Relaxed point defects in TiN (Fm-3m)

Each is one defect in a periodic cell, named by the atoms that it adds and removes. Nearby atoms may have rearranged, and its site needn't be the most stable one. Unless it was free, the lattice is the bulk crystal's, which may come from another functional.

One N vacancy (N35Ti36), relaxed in PBEsol:
71
Lattice="0 -4.2039 8.4079 8.4079 0 4.2039 -4.2039 8.4079 0" pbc="T T T"
Ti 2.098 -0.077 2.1
N 0.008 0.007 2.098
N 4.195 0.004 2.104
Ti -0.077 2.1 2.106
Ti -2.099 4.216 2.101
N 0.009 4.199 2.1
N -2.103 6.304 2.109
Ti 0 6.306 2.102
Ti 0.018 0.004 4.192
N 2.104 0.009 4.199
Ti 4.187 0.017 4.187
N 6.302 -0.005 4.208
Ti -2.093 2.104 4.207
N 0.007 2.098 4.196
N 4.199 2.1 4.195
Ti 6.306 2.102 4.204
N -2.099 4.205 4.21
Ti 0.004 4.192 4.186
N 2.098 4.196 4.197
Ti 4.192 4.186 4.199
Ti -2.101 6.308 4.216
N 0.004 6.31 4.209
Ti 2.109 6.293 4.204
N 4.204 6.306 4.204
Ti 2.1 2.106 4.281
Ti -0.012 -2.101 6.308
N 2.095 -2.103 6.304
Ti 4.204 -2.109 6.319
N -0.005 0.004 6.31
Ti 2.102 0 6.306
N 4.209 -0.004 6.302
Ti 6.319 -0.001 6.313
N -2.102 2.102 6.306
Ti -0.001 2.109 6.293
N 2.109 2.103 6.308
Ti 4.216 2.101 6.303
N 6.304 2.109 6.307
Ti -2.104 4.201 6.315
N 0 4.204 6.306
Ti 2.104 4.207 6.297
N 4.205 4.21 6.303
N 2.102 6.306 6.306
Ti 4.201 6.315 6.308
Ti 2.104 -2.106 8.33
Ti 0.012 -4.186 8.412
N 0.004 -2.1 8.416
N 4.197 -2.098 8.416
Ti 6.297 -2.104 8.405
N 8.402 -2.099 8.409
N -2.098 0.005 8.404
Ti 0.017 -0.017 8.425
N 2.1 -0.009 8.412
Ti 4.186 -0.004 8.419
N 6.306 0 8.408
Ti -2.109 2.115 8.407
N -0.004 2.098 8.403
Ti 2.101 2.099 8.396
N 4.21 2.099 8.407
N -2.098 4.212 8.415
Ti -0.004 4.215 8.426
N 2.099 4.203 8.402
Ti 4.204 4.204 8.408
Ti 4.281 -2.1 10.505
N 6.308 -2.109 10.508
N 4.196 -0.007 10.514
Ti 6.293 0.001 10.503
Ti 2.106 0.077 10.512
N 2.103 2.104 10.503
Ti 4.207 2.093 10.508
Ti 2.099 4.192 10.511
N 4.203 4.198 10.513
